Relaxed structures from a DFT study of an O vacancy near the interface of Si4O5N2 on Si(001)

They can include metastable forms and reference structures, such as a clean host or a free molecule. Learned potentials proposed many of the starting structures, and made any amorphous part.

A reaction's end (H7N22O53Si154, charge +1), relaxed in r2SCAN:
236
Lattice="11.5491 0 0 0 11.5491 0 -0.5436 -0.5228 28.8671" pbc="T T T"
O 10.921 7.282 0.136
O 3.309 11.328 0.323
O 0.407 11.358 0.304
Si 9.307 3.828 0.533
Si 10.313 11.412 0.507
O 5.153 6.031 0.592
Si 4.951 11.256 0.625
Si 2.195 3.568 0.676
Si 4.577 7.543 0.655
Si 5.183 3.284 0.827
Si 9.485 7.445 0.992
Si 2.278 7.597 1.019
Si 1.855 11.36 1.127
Si 9.569 1.791 1.806
O 5.561 8.081 1.84
Si 5.479 5.239 2.034
Si 1.806 5.539 2.037
Si 9.567 9.576 1.963
Si 5.488 1.462 2.139
Si 1.848 1.833 2.248
Si 9.405 5.506 2.203
Si 5.544 9.672 2.288
Si 1.829 9.433 2.386
Si 7.591 1.731 3.262
Si 11.357 1.869 3.415
Si 7.412 5.606 3.4
Si 11.412 5.569 3.432
Si 7.628 9.66 3.391
Si 3.665 5.574 3.514
Si 11.349 9.466 3.522
Si 3.707 1.733 3.644
Si 3.701 9.582 3.747
Si 7.506 3.661 4.735
Si 7.511 7.614 4.699
Si 7.591 -0.054 4.821
Si 11.367 -0.087 4.793
Si 11.362 7.51 4.819
Si 3.708 3.7 4.925
Si 11.384 3.714 4.865
Si 3.709 7.529 4.881
Si 3.651 -0.088 5.068
Si 9.413 7.551 6.142
Si 5.671 -0.101 6.236
Si 9.481 -0.085 6.204
Si 1.752 3.701 6.244
Si 5.655 3.691 6.224
Si 9.42 3.718 6.17
Si 1.743 7.552 6.191
Si 5.654 7.573 6.188
Si 1.673 -0.093 6.266
Si 9.424 5.651 7.546
Si 1.712 9.494 7.543
Si 9.448 9.499 7.519
Si 1.729 1.805 7.628
Si 5.639 1.792 7.613
Si 9.458 1.817 7.586
Si 1.751 5.649 7.584
Si 5.657 5.647 7.559
Si 5.63 9.5 7.561
Si 3.687 1.785 8.937
Si 3.704 5.66 8.921
Si 11.36 5.66 8.932
Si 3.654 9.52 8.875
Si 7.546 9.517 8.927
Si 11.361 9.511 8.914
Si 7.548 1.796 8.975
Si 11.367 1.811 8.977
Si 7.541 5.659 8.959
Si -0.172 -0.134 10.325
Si 3.662 -0.143 10.29
Si 7.532 -0.132 10.344
Si -0.172 3.735 10.31
Si 3.692 3.714 10.279
Si 7.535 3.73 10.308
Si -0.17 7.613 10.284
Si 3.666 7.623 10.26
Si 7.54 7.609 10.295
Si 9.47 7.638 11.648
Si 5.587 7.689 11.617
Si 1.767 -0.138 11.699
Si 5.561 -0.131 11.674
Si 9.467 -0.124 11.71
Si 1.773 3.703 11.651
Si 5.603 3.736 11.655
Si 9.453 3.709 11.658
Si 1.753 7.592 11.663
Si 5.542 5.748 12.889
Si 9.504 5.678 12.911
Si 5.561 1.796 13.02
Si 1.76 5.631 12.986
Si 1.744 1.797 13.065
Si 9.449 1.809 13.066
Si 1.805 9.492 13.089
Si 5.619 9.547 13.119
Si 9.458 9.515 13.101
Si 7.52 5.825 14.091
Si -0.174 5.525 14.328
Si 3.683 5.732 14.346
Si 7.48 1.754 14.378
Si 3.671 1.877 14.439
Si -0.137 9.449 14.429
Si -0.181 1.768 14.453
Si 3.713 9.492 14.534
Si 7.554 9.65 14.528
Si 7.307 3.879 15.288
Si -0.074 7.442 15.662
Si 7.525 7.6 15.653
Si -0.199 -0.192 15.803
Si 3.748 -0.053 15.788
Si 3.606 3.868 15.78
Si -0.267 3.668 15.868
Si 3.7 7.529 15.928
Si 7.634 0.013 16.05
Si 9.041 3.861 16.743
Si 5.625 4.474 16.828
Si 9.49 7.1 16.805
Si 1.754 0.216 16.969
H 1.738 1.711 17.049
Si 5.752 6.832 16.978
Si 1.698 4.407 17.123
Si 1.702 6.987 17.17
Si 5.592 0.008 17.27
N 9.214 5.442 17.396
Si 9.673 -0.071 17.485
O 8.294 2.772 17.798
O 5.398 10.134 18.171
N 5.631 1.358 18.432
O 6.038 3.973 18.377
O 9.501 10.17 18.447
N 9.843 7.576 18.468
O 10.202 1.077 18.56
Si 6.893 2.611 18.625
O 1.986 3.684 18.574
O 6.073 7.037 18.608
Si 9.634 5.94 18.948
Si 1.834 -0.107 19.269
H 4.045 7.788 19.253
Si 1.626 8.19 19.369
O 3.471 8.564 19.426
Si 9.408 8.889 19.436
O 11.01 5.244 19.453
Si 4.492 9.994 19.507
N 3.545 -0.147 19.602
Si 4.529 1.308 19.796
N 1.043 1.413 19.921
Si 7.085 7.049 19.913
N 1.199 9.846 19.878
Si 10.865 1.249 20.047
Si 1.904 2.97 20.032
N 7.805 8.632 20.001
O 7.388 2.301 20.125
N 8.402 5.883 20.11
O 1.258 6.977 20.447
N 3.464 2.478 20.582
O 7.54 -0.331 20.78
Si 0.357 5.572 20.771
O 10.403 8.949 20.769
O 5.409 9.631 20.77
O 10.668 -0.115 20.88
O 10.149 2.405 20.93
O 1.271 4.206 20.978
H 6.118 6.855 20.993
Si 7.028 9.712 21.061
Si -0.025 10.088 21.127
Si 7.037 1.155 21.239
N 5.354 1.107 21.339
Si 8.964 5.609 21.721
N 10.708 5.836 21.998
H 2.9 0.465 22.086
Si 3.868 1.562 22.087
O 8.595 4.109 22.189
Si 9.237 2.631 22.279
O 7.986 1.6 22.466
O 8.068 6.673 22.543
O 7.306 9.248 22.591
O 0.705 10.287 22.567
Si 7.213 7.797 23.325
O 5.625 7.422 23.362
O 3.939 2.021 23.643
O 10.144 2.468 23.589
H 1.163 4.645 23.745
Si 10.935 6.147 23.695
O 10.781 7.736 24.024
Si 1.04 10.844 24.099
H 7.06 4.348 24.348
N 0.84 5.446 24.275
O 3.223 8.085 24.322
O 2.526 -0.09 24.372
O 9.618 5.523 24.431
O 0.03 0.499 24.459
Si 4.699 7.508 24.693
Si 3.585 1.021 24.928
Si 10.522 1.631 24.919
N 7.824 7.738 24.917
N 0.871 9.459 25.082
N 7.09 4.943 25.163
Si 8.368 6.07 25.316
Si 10.896 8.734 25.312
O 4.929 0.266 25.414
O 4.589 6.025 25.375
O 9.783 9.894 25.421
Si 2.188 8.482 25.53
O 9.256 0.901 25.614
N 5.371 8.623 25.817
Si 1.333 5.524 25.938
O -0.425 2.707 25.953
Si 7.053 8.829 26.036
N 7.279 10.552 26.023
O 3.029 1.93 26.142
Si 5.719 5.139 26.171
O 1.799 7.051 26.186
Si 8.912 10.999 26.248
O 2.46 4.442 26.363
O 2.941 9.362 26.646
Si 5.94 -0.08 26.658
O 10.884 7.876 26.675
N 5.085 3.666 26.792
N 8.86 6.142 26.935
Si 3.392 3.278 27.014
N -0.012 5.219 26.978
Si 4.441 9.105 27.17
O 6.496 1.302 27.302
Si -0.389 3.572 27.321
O 6.287 6.034 27.411
Si 10.455 6.484 27.403
O 7.455 8.375 27.548
O 9.236 10.985 27.838
Si 6.066 2.751 27.933
Si 7.623 6.788 27.947
N 5.091 10.543 27.874
O 0.696 2.832 28.246
O 9.832 3.515 28.203
O 4.375 7.893 28.219
O 7.399 3.464 28.507
H 1.211 7.309 28.529
N 3.178 2.994 28.73

A reaction's end (H7N22O53Si154, charge +1), relaxed in r2SCAN:
236
Lattice="11.5491 0 0 0 11.5491 0 -0.5436 -0.5228 28.8671" pbc="T T T"
O 10.904 7.294 0.14
O 3.299 11.327 0.322
O 0.402 11.362 0.3
Si 9.29 3.824 0.526
Si 10.307 11.412 0.499
O 5.126 6.027 0.589
Si 4.941 11.254 0.622
Si 2.173 3.565 0.69
Si 4.562 7.544 0.652
Si 5.157 3.274 0.832
Si 9.471 7.456 1.002
Si 2.266 7.598 1.022
Si 1.847 11.361 1.127
Si 9.564 1.79 1.802
O 5.563 8.08 1.823
Si 5.465 5.237 2.029
Si 1.8 5.541 2.044
Si 9.564 9.584 1.967
Si 5.482 1.456 2.143
Si 9.405 5.506 2.196
Si 1.842 1.828 2.258
Si 5.543 9.669 2.279
Si 1.823 9.436 2.387
Si 7.588 1.731 3.261
Si 11.35 1.868 3.418
Si 7.407 5.603 3.39
Si 11.407 5.571 3.434
Si 7.624 9.663 3.39
Si 3.662 5.577 3.517
Si 11.346 9.471 3.525
Si 3.705 1.732 3.649
Si 3.701 9.582 3.741
Si 7.507 3.664 4.732
Si 7.513 7.613 4.692
Si 7.592 -0.053 4.822
Si 11.368 -0.084 4.797
Si 11.363 7.514 4.819
Si 3.712 3.701 4.925
Si 11.385 3.716 4.865
Si 3.713 7.533 4.88
Si 3.656 -0.091 5.068
Si 9.415 7.556 6.139
Si 5.675 -0.099 6.238
Si 9.483 -0.083 6.206
Si 1.756 3.705 6.242
Si 5.66 3.695 6.223
Si 9.422 3.723 6.169
Si 1.748 7.557 6.189
Si 5.66 7.577 6.184
Si 1.678 -0.091 6.265
Si 9.433 5.657 7.544
Si 1.722 9.497 7.543
Si 9.455 9.501 7.521
Si 1.74 1.808 7.625
Si 5.648 1.797 7.612
Si 9.466 1.821 7.585
Si 1.761 5.655 7.58
Si 5.667 5.653 7.557
Si 5.64 9.503 7.561
Si 3.698 1.791 8.936
Si 3.715 5.667 8.919
Si 11.372 5.669 8.927
Si 3.667 9.525 8.876
Si 7.556 9.522 8.93
Si 11.373 9.515 8.913
Si -0.169 1.816 8.971
Si 7.558 1.803 8.974
Si 7.553 5.669 8.956
Si -0.155 -0.127 10.32
Si 3.68 -0.136 10.29
Si 7.547 -0.124 10.343
Si -0.153 3.743 10.3
Si 3.707 3.722 10.275
Si 7.551 3.74 10.303
Si -0.153 7.62 10.284
Si 3.682 7.628 10.262
Si 7.555 7.613 10.299
Si 1.788 3.713 11.647
Si 5.62 3.748 11.648
Si 9.476 3.719 11.644
Si 9.49 7.646 11.648
Si 5.602 7.695 11.622
Si 1.785 -0.13 11.695
Si 5.58 -0.12 11.677
Si 9.487 -0.114 11.703
Si 1.771 7.599 11.665
Si 9.529 5.681 12.903
Si 5.558 5.752 12.893
Si 5.589 1.814 13.016
Si 1.782 5.637 12.989
Si 1.768 1.807 13.06
Si 9.476 1.823 13.053
Si 1.829 9.502 13.089
Si 9.48 9.529 13.096
Si 5.643 9.556 13.121
Si 7.546 5.828 14.08
Si -0.152 5.527 14.329
Si -0.157 1.775 14.445
Si 7.516 1.777 14.368
Si 3.698 1.898 14.428
Si 3.699 5.737 14.36
Si -0.116 9.465 14.425
Si 3.737 9.509 14.535
Si 7.582 9.662 14.527
Si 7.343 3.895 15.296
Si 7.551 7.601 15.632
Si -0.077 7.456 15.653
Si -0.17 -0.178 15.804
Si 3.796 -0.025 15.774
Si 3.638 3.871 15.803
Si -0.239 3.669 15.869
Si 3.736 7.548 15.931
Si 7.673 0.041 16.033
Si 9.082 3.871 16.752
Si 5.663 4.486 16.84
Si 9.501 7.096 16.819
Si 1.798 0.269 16.932
H 1.773 1.769 16.986
Si 5.787 6.841 16.967
Si 1.717 6.966 17.112
Si 1.719 4.389 17.151
Si 5.645 0.065 17.258
N 9.284 5.438 17.421
Si 9.695 -0.063 17.483
O 8.342 2.783 17.805
O 5.495 10.201 18.141
N 5.674 1.413 18.418
O 6.103 4.01 18.39
O 9.508 10.18 18.444
O 6.254 7.012 18.535
N 9.854 7.584 18.472
O 10.221 1.084 18.562
Si 6.943 2.636 18.634
O 1.974 3.746 18.644
Si 9.688 5.952 18.977
Si 1.842 8.543 19.078
Si 1.89 -0.007 19.233
O 3.446 8.762 19.161
Si 9.425 8.899 19.438
Si 4.501 9.998 19.415
N 3.598 -0.082 19.545
O 11.081 5.292 19.502
Si 4.571 1.343 19.782
N 1.186 9.987 19.803
N 1.05 1.424 19.909
Si 7.13 7.037 19.898
N 7.839 8.621 20.027
Si 10.869 1.268 20.051
O 7.44 2.285 20.128
Si 1.914 2.944 20.061
N 8.444 5.868 20.126
N 3.486 2.49 20.587
O 10.461 8.96 20.741
O 5.391 9.623 20.708
O 7.537 -0.358 20.772
O 1.384 6.69 20.777
O 10.656 -0.079 20.908
O 10.157 2.433 20.933
Si 0.313 5.389 20.915
H 6.132 6.831 20.948
Si 6.995 9.691 21.043
O 1.184 4.012 21.099
Si -0.009 10.133 21.089
Si 7.063 1.132 21.23
N 5.384 1.133 21.331
H 2.031 6.771 21.49
Si 8.91 5.555 21.748
H 2.939 0.444 22.066
Si 3.892 1.556 22.076
N 10.639 5.715 22.071
O 8.51 4.06 22.208
Si 9.229 2.614 22.283
O 8.021 1.539 22.466
O 0.743 10.286 22.526
O 8.031 6.634 22.567
O 7.242 9.219 22.582
Si 7.172 7.772 23.323
O 5.588 7.378 23.369
O 3.934 2.014 23.637
O 10.145 2.483 23.594
Si 10.883 6.09 23.741
H 0.982 4.49 23.867
O 10.761 7.689 24.029
Si 1.035 10.837 24.07
N 0.811 5.398 24.288
O 3.195 8.063 24.308
O 2.515 -0.096 24.366
O 0.015 0.486 24.425
H 7.027 4.333 24.383
O 9.574 5.485 24.488
Si 4.672 7.494 24.701
Si 3.573 1.019 24.92
Si 10.521 1.623 24.911
N 7.788 7.729 24.919
N 0.846 9.446 25.047
N 7.047 4.94 25.189
Si 8.321 6.065 25.344
Si 10.873 8.717 25.298
O 4.916 0.267 25.413
O 4.548 6.025 25.408
O 9.761 9.878 25.403
Si 2.159 8.473 25.514
O 9.257 0.891 25.607
N 5.341 8.626 25.808
O -0.41 2.689 25.952
Si 1.304 5.51 25.953
Si 7.025 8.829 26.034
N 7.263 10.551 26.019
O 3.009 1.927 26.133
Si 5.682 5.138 26.198
O 1.762 7.042 26.165
Si 8.901 10.989 26.238
O 2.429 4.432 26.387
O 2.91 9.354 26.629
Si 5.926 -0.079 26.655
O 10.862 7.871 26.669
N 5.056 3.661 26.808
Si 3.367 3.265 27.022
N -0.044 5.211 26.991
N 8.826 6.151 26.957
Si 4.411 9.108 27.161
O 6.483 1.301 27.304
Si -0.414 3.558 27.322
O 6.257 6.038 27.432
Si 10.427 6.485 27.409
O 7.416 8.382 27.551
O 9.233 10.97 27.827
Si 6.041 2.744 27.944
N 5.068 10.543 27.865
Si 7.591 6.801 27.967
O 9.778 3.482 28.158
O 4.342 7.897 28.212
O 0.652 2.832 28.277
O 7.361 3.466 28.535
H 1.201 7.305 28.53
N 3.149 2.975 28.735

A reaction's end (H7N22O53Si154, charge +1), relaxed in r2SCAN:
236
Lattice="11.5491 0 0 0 11.5491 0 -0.5436 -0.5228 28.8671" pbc="T T T"
O 10.914 7.295 0.156
O 3.308 11.328 0.323
O 0.402 11.356 0.3
Si 10.307 11.419 0.499
Si 9.3 3.844 0.562
O 5.152 6.028 0.591
Si 4.95 11.255 0.624
Si 2.196 3.563 0.661
Si 4.576 7.539 0.652
Si 5.193 3.284 0.827
Si 9.472 7.451 1.001
Si 2.276 7.594 1.014
Si 1.851 11.357 1.121
Si 9.565 1.792 1.808
O 5.557 8.075 1.84
Si 5.474 5.239 2.035
Si 1.797 5.532 2.024
Si 9.557 9.583 1.96
Si 5.488 1.459 2.137
Si 1.842 1.83 2.237
Si 9.386 5.518 2.223
Si 5.538 9.667 2.285
Si 1.823 9.428 2.38
Si 7.587 1.725 3.261
Si 11.355 1.864 3.411
Si 7.395 5.607 3.412
Si 11.406 5.565 3.427
Si 7.621 9.657 3.389
Si 3.654 5.566 3.506
Si 11.342 9.461 3.514
Si 3.702 1.728 3.634
Si 3.694 9.573 3.74
Si 7.5 3.655 4.732
Si 7.502 7.614 4.7
Si 7.586 -0.06 4.818
Si 11.357 7.504 4.811
Si 11.364 11.455 4.785
Si 3.703 3.692 4.916
Si 11.38 3.709 4.859
Si 3.702 7.52 4.873
Si 3.646 11.454 5.057
Si 9.409 7.54 6.134
Si 5.664 -0.113 6.226
Si 9.478 -0.097 6.196
Si 1.748 3.691 6.236
Si 5.648 3.68 6.216
Si 9.416 3.708 6.162
Si 1.738 7.542 6.184
Si 5.645 7.563 6.183
Si 1.669 -0.105 6.256
Si 9.42 5.638 7.539
Si 1.71 9.482 7.534
Si 9.445 9.485 7.509
Si 1.726 1.792 7.615
Si 5.633 1.779 7.6
Si 9.455 1.804 7.574
Si 1.747 5.637 7.576
Si 5.652 5.635 7.552
Si 5.622 9.488 7.552
Si 3.683 1.767 8.924
Si 3.701 5.644 8.913
Si 11.356 5.643 8.922
Si 3.65 9.506 8.868
Si 7.542 9.498 8.912
Si 11.359 9.494 8.902
Si 7.542 1.777 8.957
Si 11.366 1.792 8.96
Si 7.537 5.643 8.95
Si -0.174 -0.152 10.309
Si 3.662 -0.158 10.281
Si 7.53 -0.151 10.323
Si -0.174 3.712 10.294
Si 3.689 3.694 10.264
Si 7.528 3.707 10.292
Si -0.173 7.597 10.271
Si 3.663 7.607 10.252
Si 7.536 7.592 10.285
Si 1.771 3.674 11.634
Si 5.597 3.706 11.641
Si 9.45 3.67 11.634
Si 9.469 7.62 11.634
Si 5.583 7.675 11.611
Si 1.765 -0.157 11.681
Si 5.567 -0.149 11.659
Si 9.462 -0.145 11.686
Si 1.749 7.573 11.651
Si 9.492 5.642 12.87
Si 5.543 5.721 12.865
Si 5.569 1.768 13.012
Si 1.756 5.604 12.963
Si 1.743 1.77 13.052
Si 9.442 1.775 13.053
Si 1.806 9.475 13.073
Si 5.623 9.536 13.11
Si 9.452 9.503 13.082
Si 7.522 5.793 14.063
Si -0.191 5.462 14.285
Si 3.681 5.688 14.324
Si -0.186 1.719 14.434
Si 7.483 1.732 14.382
Si 3.674 1.819 14.419
Si -0.141 9.448 14.402
Si 3.712 9.49 14.518
Si 7.559 9.641 14.52
Si 7.323 3.864 15.286
Si -0.119 7.413 15.575
Si 7.537 7.572 15.608
Si 3.63 3.802 15.742
Si -0.196 -0.217 15.815
Si 3.735 -0.078 15.812
Si -0.286 3.611 15.841
Si 3.771 7.521 15.889
Si 7.623 -0.004 16.06
Si 9.047 3.861 16.76
Si 5.627 4.444 16.813
Si 1.744 6.763 16.822
Si 9.484 7.09 16.805
Si 1.744 0.184 17.014
H 1.726 1.684 17.049
Si 5.796 6.794 16.965
Si 1.704 4.268 17.059
Si 5.581 -0.028 17.299
N 9.268 5.435 17.417
Si 9.671 -0.049 17.489
O 8.297 2.764 17.796
H 1.374 7.825 18.249
O 5.355 10.104 18.171
N 5.644 1.336 18.439
O 6.035 3.948 18.359
N 9.826 7.619 18.446
O 10.23 1.108 18.543
O 6.265 6.961 18.528
O 9.482 10.212 18.465
Si 6.895 2.592 18.623
O 1.989 3.695 18.566
Si 9.692 5.982 18.96
Si 1.839 -0.051 19.345
O 3.37 8.652 19.427
Si 9.385 8.922 19.44
O 11.114 5.375 19.45
Si 4.416 9.922 19.502
N 3.551 -0.126 19.608
Si 1.784 8.382 19.687
Si 4.538 1.298 19.806
Si 7.127 7.038 19.905
Si 10.856 1.315 20.045
N 1.038 1.47 19.952
Si 1.926 3.013 20.046
N 7.794 8.641 20.009
N 1.161 9.973 20.03
O 7.396 2.304 20.123
N 8.474 5.901 20.128
N 3.482 2.5 20.581
O 1.33 7.064 20.567
O 7.528 -0.329 20.786
Si 0.417 5.649 20.809
O 10.364 9.015 20.785
O 5.382 9.641 20.764
O 10.594 -0.017 20.915
O 10.145 2.496 20.901
O 1.322 4.27 20.98
H 6.131 6.814 20.951
Si 6.988 9.717 21.055
Si 7.043 1.159 21.243
Si -0.117 10.187 21.197
N 5.362 1.127 21.355
Si 9 5.633 21.742
N 10.744 5.861 22.022
H 2.897 0.502 22.094
Si 3.878 1.59 22.092
O 8.609 4.142 22.225
Si 9.247 2.661 22.272
O 8.006 1.619 22.455
O 8.088 6.698 22.546
O 7.281 9.26 22.59
O 0.575 10.366 22.654
Si 7.213 7.81 23.323
O 5.63 7.414 23.368
O 10.174 2.456 23.566
O 3.946 2.042 23.652
Si 10.957 6.162 23.72
H 1.182 4.657 23.774
O 10.805 7.749 24.056
Si 1.018 10.89 24.164
H 7.066 4.375 24.341
N 0.858 5.458 24.302
O 3.224 8.094 24.332
O 2.523 -0.069 24.375
O 9.632 5.54 24.441
O 0.053 0.554 24.595
Si 4.701 7.511 24.694
Si 3.585 1.039 24.93
Si 10.495 1.671 24.942
N 7.832 7.753 24.916
N 0.877 9.485 25.12
N 7.1 4.957 25.166
Si 8.377 6.087 25.319
Si 10.903 8.757 25.337
O 4.923 0.276 25.423
O 4.59 6.029 25.381
O 9.788 9.919 25.42
Si 2.195 8.503 25.543
O 9.218 0.927 25.603
N 5.375 8.624 25.819
O 11.03 2.783 25.971
Si 1.346 5.547 25.963
Si 7.057 8.837 26.035
N 7.275 10.558 26.022
O 3.028 1.95 26.142
Si 5.726 5.146 26.171
O 1.803 7.077 26.205
Si 8.904 11.019 26.241
O 2.471 4.466 26.389
Si 5.938 -0.075 26.659
O 10.878 7.912 26.708
O 2.956 9.381 26.654
N 5.094 3.673 26.795
N 8.867 6.157 26.94
Si 3.4 3.289 27.019
N 0.001 5.255 27.006
Si 4.452 9.107 27.173
O 6.498 1.304 27.305
Si -0.393 3.614 27.348
O 6.291 6.039 27.416
Si 10.457 6.511 27.421
O 7.456 8.384 27.55
O 9.234 11.009 27.832
Si 6.077 2.756 27.932
Si 7.625 6.798 27.948
N 5.101 10.544 27.881
O 0.716 2.835 28.213
O 4.377 7.894 28.22
O 9.874 3.586 28.296
O 7.422 3.459 28.488
H 1.209 7.314 28.527
N 3.187 2.992 28.733

A reaction's end (H7N22O53Si154, charge +1), relaxed in r2SCAN:
236
Lattice="11.5491 0 0 0 11.5491 0 -0.5436 -0.5228 28.8671" pbc="T T T"
O 10.924 7.29 0.13
O 3.314 11.329 0.322
O 0.414 11.36 0.301
Si 9.316 3.829 0.522
Si 10.319 11.414 0.505
O 5.156 6.031 0.589
Si 4.956 11.258 0.625
Si 2.196 3.573 0.681
Si 4.582 7.544 0.65
Si 5.183 3.286 0.828
Si 9.489 7.45 0.991
Si 2.285 7.598 1.019
Si 1.86 11.361 1.127
Si 9.576 1.793 1.803
O 5.571 8.081 1.83
Si 5.484 5.242 2.032
Si 1.812 5.541 2.04
Si 9.573 9.579 1.963
Si 5.492 1.463 2.138
Si 1.853 1.833 2.248
Si 9.418 5.507 2.195
Si 5.551 9.67 2.284
Si 1.834 9.434 2.385
Si 7.597 1.73 3.259
Si 11.362 1.867 3.415
Si 7.421 5.603 3.393
Si 11.419 5.568 3.433
Si 7.634 9.658 3.389
Si 3.673 5.573 3.515
Si 11.355 9.465 3.522
Si 3.712 1.731 3.644
Si 3.708 9.578 3.744
Si 7.511 3.66 4.732
Si 7.517 7.61 4.695
Si 7.596 -0.056 4.819
Si 11.367 7.508 4.818
Si 11.373 11.46 4.792
Si 3.714 3.697 4.925
Si 11.389 3.712 4.865
Si 3.715 7.526 4.881
Si 3.657 -0.092 5.065
Si 9.418 7.547 6.139
Si 5.676 -0.106 6.234
Si 9.486 -0.089 6.202
Si 1.757 3.697 6.243
Si 5.661 3.687 6.223
Si 9.425 3.715 6.169
Si 1.748 7.547 6.192
Si 5.661 7.568 6.186
Si 1.678 -0.098 6.263
Si 9.429 5.646 7.545
Si 1.718 9.489 7.542
Si 9.453 9.494 7.516
Si 1.735 1.799 7.625
Si 5.644 1.787 7.612
Si 9.463 1.812 7.583
Si 1.755 5.644 7.585
Si 5.662 5.644 7.56
Si 5.635 9.495 7.559
Si 3.691 1.778 8.936
Si 3.709 5.654 8.923
Si 11.363 5.653 8.932
Si 3.66 9.513 8.875
Si 7.552 9.511 8.924
Si 11.365 9.504 8.911
Si 7.554 1.788 8.973
Si 11.373 1.803 8.972
Si 7.547 5.655 8.958
Si -0.169 -0.141 10.321
Si 3.666 -0.15 10.291
Si 7.537 -0.14 10.342
Si -0.168 3.724 10.308
Si 3.695 3.706 10.279
Si 7.541 3.723 10.304
Si -0.167 7.607 10.282
Si 3.669 7.617 10.263
Si 7.545 7.604 10.295
Si 5.61 3.726 11.649
Si 9.475 7.63 11.648
Si 5.592 7.682 11.618
Si 1.767 -0.147 11.696
Si 5.567 -0.14 11.673
Si 9.472 -0.134 11.708
Si 1.774 3.697 11.65
Si 9.457 3.696 11.655
Si 1.753 7.585 11.664
Si 5.549 5.735 12.882
Si 9.514 5.665 12.904
Si 5.571 1.787 13.016
Si 1.763 5.625 12.988
Si 1.744 1.788 13.061
Si 9.444 1.795 13.068
Si 1.804 9.486 13.092
Si 5.619 9.54 13.121
Si 9.463 9.508 13.103
Si 7.53 5.803 14.078
Si -0.172 5.52 14.332
Si 3.692 5.727 14.339
Si 7.48 1.734 14.393
Si -0.185 1.77 14.448
Si 3.676 1.869 14.423
Si -0.137 9.441 14.438
Si 3.711 9.481 14.535
Si 7.557 9.633 14.527
Si 7.31 3.866 15.29
Si 7.526 7.576 15.632
Si -0.077 7.433 15.677
Si -0.216 -0.187 15.803
Si 3.756 -0.055 15.776
Si 3.606 3.854 15.761
Si -0.271 3.663 15.874
Si 3.717 7.519 15.926
Si 7.608 -0.019 16.072
Si 9.035 3.856 16.757
Si 5.616 4.458 16.816
Si 9.481 7.094 16.815
Si 1.755 0.271 16.924
H 1.723 1.767 16.976
Si 5.763 6.812 16.969
Si 1.707 4.4 17.11
Si 1.728 6.949 17.145
Si 5.561 -0.039 17.307
N 9.221 5.435 17.412
Si 9.656 -0.061 17.493
O 8.282 2.757 17.804
O 5.301 10.098 18.179
O 6.015 3.942 18.362
N 5.623 1.32 18.456
O 6.218 6.971 18.544
N 9.825 7.584 18.481
O 9.568 10.174 18.476
O 10.198 1.083 18.574
Si 6.875 2.59 18.626
O 2.007 3.713 18.578
Si 9.642 5.942 18.961
H 0.277 9.903 18.986
Si 1.849 0.031 19.225
Si 1.83 8.056 19.345
O 11.033 5.266 19.457
O 3.349 8.627 19.502
Si 9.364 8.887 19.451
Si 4.382 9.899 19.521
N 3.508 -0.148 19.638
N 1.002 9.934 19.717
Si 4.523 1.28 19.82
N 1.026 1.477 19.919
Si 7.088 7.034 19.909
Si 1.923 3.014 20.04
N 7.773 8.64 20.007
Si 10.848 1.306 20.058
O 7.37 2.304 20.133
N 8.422 5.886 20.129
O 1.298 6.964 20.469
N 3.471 2.487 20.586
O 7.523 -0.329 20.782
Si 0.368 5.584 20.783
O 10.359 8.991 20.797
O 5.368 9.65 20.773
O 10.635 -0.039 20.937
O 10.131 2.467 20.927
O 1.284 4.223 20.998
H 6.104 6.834 20.97
Si 6.973 9.72 21.057
Si 7.026 1.155 21.247
Si -0.105 10.144 21.168
N 5.344 1.104 21.367
Si 8.968 5.621 21.737
N 10.715 5.842 22.005
H 2.872 0.513 22.108
Si 3.864 1.589 22.102
O 8.579 4.131 22.224
Si 9.222 2.655 22.288
O 7.986 1.607 22.466
O 8.079 6.698 22.547
O 0.759 10.291 22.523
O 7.277 9.262 22.589
Si 7.208 7.812 23.323
O 5.627 7.413 23.366
O 10.145 2.478 23.586
O 3.941 2.046 23.659
H 1.188 4.675 23.733
Si 10.941 6.156 23.699
O 10.784 7.749 24.013
Si 1.06 10.851 24.088
H 7.051 4.375 24.338
N 0.846 5.456 24.278
O 3.226 8.085 24.321
O 2.535 -0.078 24.375
O 0.025 0.493 24.412
O 9.624 5.539 24.437
Si 4.701 7.509 24.694
Si 3.593 1.037 24.935
Si 10.533 1.633 24.907
N 7.825 7.754 24.916
N 0.877 9.465 25.06
N 7.091 4.956 25.163
Si 8.367 6.085 25.314
Si 10.899 8.741 25.305
O 4.936 0.279 25.418
O 4.587 6.031 25.385
O 9.79 9.903 25.417
Si 2.191 8.485 25.525
O 9.271 0.905 25.61
N 5.37 8.631 25.815
O -0.395 2.696 25.944
Si 1.336 5.53 25.941
Si 7.053 8.839 26.037
N 7.284 10.561 26.023
O 3.03 1.935 26.152
Si 5.721 5.146 26.175
O 1.8 7.058 26.189
Si 8.918 11.005 26.247
O 2.462 4.449 26.368
O 2.94 9.371 26.64
Si 5.946 -0.071 26.661
O 10.891 7.88 26.665
N 5.087 3.673 26.795
N 8.86 6.154 26.933
Si 3.394 3.286 27.019
N -0.015 5.221 26.973
Si 4.44 9.113 27.167
O 6.504 1.309 27.306
Si -0.386 3.569 27.311
O 6.29 6.041 27.416
Si 10.456 6.49 27.398
O 7.452 8.384 27.549
O 9.243 10.989 27.836
Si 6.068 2.757 27.938
Si 7.625 6.798 27.948
N 5.093 10.549 27.872
O 9.819 3.499 28.169
O 4.37 7.899 28.214
O 0.69 2.841 28.255
O 7.394 3.474 28.52
H 1.218 7.307 28.529
N 3.177 2.999 28.733
